Relaxed structures: Fm-3m BaSe(100) on P-3m1 SnS2(0001)

5 cells of BaSe(100) on 9 of SnS2(0001), with [001] along [1-100]; the film is strained by −0.2% and −4.0% in the plane and +0.9% along its normal. The learned potential PET-MAD placed the film on the substrate, for up to three pairs of terminations. DFT then relaxed up to 6 Å on each side of the interface, with the rest of the substrate held and the rest of the film rigid, and the same atoms of each slab alone.

The interface (30 Ba, 72 S, 30 Se and 36 Sn atoms), relaxed in r2SCAN+rVV10:
168
Lattice="0 6.3461 0 -16.4878 -3.1731 0 0 0 53.76" pbc="T T F"
S -14.654 -2.113 6.639
S -10.99 -2.113 6.639
S -16.486 1.06 6.639
S -12.822 1.06 6.639
S -9.158 1.06 6.639
S -5.494 1.06 6.639
S -1.83 1.06 6.639
S -7.326 4.234 6.639
S -3.662 4.233 6.639
Sn -16.486 -3.17 8.104
Sn -14.654 0.003 8.104
Sn -10.99 0.003 8.104
Sn -7.326 0.003 8.104
Sn -3.662 0.003 8.104
Sn -12.822 3.176 8.104
Sn -9.158 3.176 8.104
Sn -5.494 3.176 8.104
Sn -1.83 3.176 8.104
S -12.824 -1.055 9.567
S -9.16 -1.055 9.567
S -5.496 -1.055 9.567
S -14.656 2.118 9.567
S -10.992 2.118 9.567
S -7.328 2.118 9.567
S -3.664 2.118 9.567
S 0 2.118 9.567
S -1.832 5.291 9.567
S -14.656 -2.115 12.564
S -10.992 -2.115 12.564
S -12.824 1.058 12.564
S -9.16 1.058 12.564
S -5.496 1.058 12.564
S -1.832 1.058 12.564
S -7.328 4.231 12.564
S -3.664 4.231 12.564
S 0 4.231 12.564
Sn -14.656 0 14.028
Sn -10.992 0 14.028
Sn -7.328 0 14.028
Sn -3.664 0 14.028
Sn 0 0 14.028
Sn -12.824 3.173 14.028
Sn -9.16 3.173 14.028
Sn -5.496 3.173 14.028
Sn -1.832 3.173 14.028
S -12.824 -1.058 15.492
S -9.16 -1.058 15.492
S -5.496 -1.058 15.492
S -14.656 2.115 15.492
S -10.992 2.115 15.492
S -7.328 2.115 15.492
S -3.664 2.115 15.492
S 0 2.115 15.492
S -1.832 5.288 15.492
S -14.656 -2.115 18.492
S -10.992 -2.115 18.492
S -12.824 1.058 18.492
S -9.16 1.058 18.492
S -5.496 1.058 18.492
S -1.832 1.058 18.492
S -7.328 4.231 18.492
S -3.664 4.231 18.492
S 0 4.231 18.492
Sn -14.656 0 19.956
Sn -10.992 0 19.956
Sn -7.328 0 19.956
Sn -3.664 0 19.956
Sn 0 0 19.956
Sn -12.824 3.173 19.956
Sn -9.16 3.173 19.956
Sn -5.496 3.173 19.956
Sn -1.832 3.173 19.956
S -12.824 -1.058 21.42
S -9.16 -1.058 21.42
S -5.496 -1.058 21.42
S -14.656 2.115 21.42
S -10.992 2.115 21.42
S -7.328 2.115 21.42
S -3.664 2.115 21.42
S 0 2.115 21.42
S -1.832 5.288 21.42
S -14.678 -2.131 24.428
S -10.968 -2.111 24.434
S -12.802 1.042 24.427
S -5.497 1.041 24.428
S -9.167 1.071 24.435
S -1.825 1.071 24.435
S -7.358 4.225 24.436
S -3.634 4.225 24.436
S -0.024 4.236 24.434
Sn -14.669 -0.002 25.86
Sn -10.987 -0.007 25.908
Sn -7.342 -0.002 25.885
Sn -3.651 -0.002 25.885
Sn -12.811 3.17 25.859
Sn -9.161 3.158 25.929
Sn -5.496 3.169 25.855
Sn -1.831 3.159 25.929
Sn -0.005 6.339 25.908
S -12.838 -1.105 27.362
S -9.168 -1.028 27.387
S -14.643 2.068 27.362
S -10.988 2.129 27.393
S -7.322 2.094 27.389
S -3.67 2.094 27.389
S -0.004 2.13 27.393
S -5.496 5.234 27.352
S -1.825 5.319 27.387
Ba -15.399 0.523 30.415
Ba -8.798 0.534 30.422
Ba -2.206 0.534 30.422
Ba -12.093 3.696 30.415
Ba -5.502 3.69 30.427
Se -15.389 -2.647 30.54
Se -12.103 0.526 30.541
Se -5.502 0.528 30.542
Se -8.794 3.697 30.556
Se -2.211 3.697 30.556
Ba -15.394 -2.646 33.779
Se -15.395 0.528 33.755
Ba -12.099 0.527 33.779
Se -8.801 0.529 33.759
Ba -5.503 0.526 33.781
Se -2.205 0.529 33.759
Se -12.098 3.701 33.755
Ba -8.801 3.703 33.785
Se -5.503 3.7 33.76
Ba -2.205 3.703 33.785
Se -15.396 -2.645 37.101
Ba -15.396 0.528 37.101
Se -12.098 0.528 37.101
Ba -8.8 0.528 37.101
Se -5.503 0.528 37.101
Ba -2.205 0.528 37.101
Ba -12.098 3.701 37.101
Se -8.8 3.701 37.101
Ba -5.503 3.701 37.101
Se -2.205 3.701 37.101
Ba -15.396 -2.645 40.436
Se -15.396 0.528 40.436
Ba -12.098 0.528 40.436
Se -8.8 0.528 40.436
Ba -5.503 0.528 40.436
Se -2.205 0.528 40.436
Se -12.098 3.701 40.436
Ba -8.8 3.701 40.436
Se -5.503 3.701 40.436
Ba -2.205 3.701 40.436
Se -15.393 -2.64 43.771
Ba -15.391 0.531 43.774
Se -12.095 0.533 43.771
Ba -8.796 0.531 43.774
Se -5.5 0.533 43.771
Ba -2.2 0.531 43.774
Ba -12.093 3.704 43.774
Se -8.798 3.706 43.771
Ba -5.498 3.704 43.774
Se -2.203 3.706 43.771
Ba -15.392 -2.641 47.035
Ba -12.095 0.532 47.035
Ba -5.499 0.532 47.035
Ba -8.797 3.705 47.035
Ba -2.202 3.705 47.035
Se -15.391 0.533 47.052
Se -8.796 0.533 47.052
Se -2.2 0.533 47.052
Se -12.093 3.706 47.052
Se -5.498 3.706 47.052

The strained slab of Fm-3m BaSe(100) alone (30 Ba and 30 Se atoms), relaxed in r2SCAN+rVV10:
60
Lattice="0 6.3461 0 -16.4878 -3.1731 0 0 0 30.24" pbc="T T F"
Se -15.391 -2.641 6.837
Se -12.094 0.532 6.837
Se -5.499 0.532 6.837
Se -8.796 3.705 6.837
Se -2.201 3.705 6.837
Ba -15.393 0.532 6.854
Ba -8.797 0.532 6.854
Ba -2.202 0.532 6.854
Ba -12.095 3.705 6.854
Ba -5.5 3.705 6.854
Ba -15.395 -2.642 10.114
Se -15.395 0.532 10.117
Ba -12.097 0.531 10.114
Se -8.8 0.532 10.117
Ba -5.502 0.531 10.114
Se -2.205 0.532 10.117
Se -12.098 3.705 10.117
Ba -8.8 3.704 10.114
Se -5.502 3.705 10.117
Ba -2.205 3.704 10.114
Se -15.396 -2.644 13.452
Ba -15.396 0.529 13.452
Se -12.099 0.529 13.452
Ba -8.801 0.529 13.452
Se -5.504 0.529 13.452
Ba -2.206 0.529 13.452
Ba -12.099 3.702 13.452
Se -8.801 3.702 13.452
Ba -5.504 3.702 13.452
Se -2.206 3.702 13.452
Ba -15.396 -2.644 16.787
Se -15.396 0.529 16.787
Ba -12.099 0.529 16.787
Se -8.801 0.529 16.787
Ba -5.504 0.529 16.787
Se -2.206 0.529 16.787
Se -12.099 3.702 16.787
Ba -8.801 3.702 16.787
Se -5.504 3.702 16.787
Ba -2.206 3.702 16.787
Se -15.394 -2.64 20.122
Ba -15.392 0.532 20.125
Se -12.097 0.533 20.122
Ba -8.797 0.532 20.125
Se -5.501 0.533 20.122
Ba -2.201 0.532 20.125
Ba -12.094 3.705 20.125
Se -8.799 3.706 20.122
Ba -5.499 3.705 20.125
Se -2.204 3.706 20.122
Ba -15.393 -2.641 23.386
Se -15.392 0.533 23.404
Ba -12.095 0.532 23.386
Se -8.796 0.533 23.404
Ba -5.5 0.532 23.386
Se -2.201 0.533 23.404
Se -12.094 3.706 23.404
Ba -8.798 3.705 23.386
Se -5.499 3.706 23.404
Ba -2.203 3.705 23.386
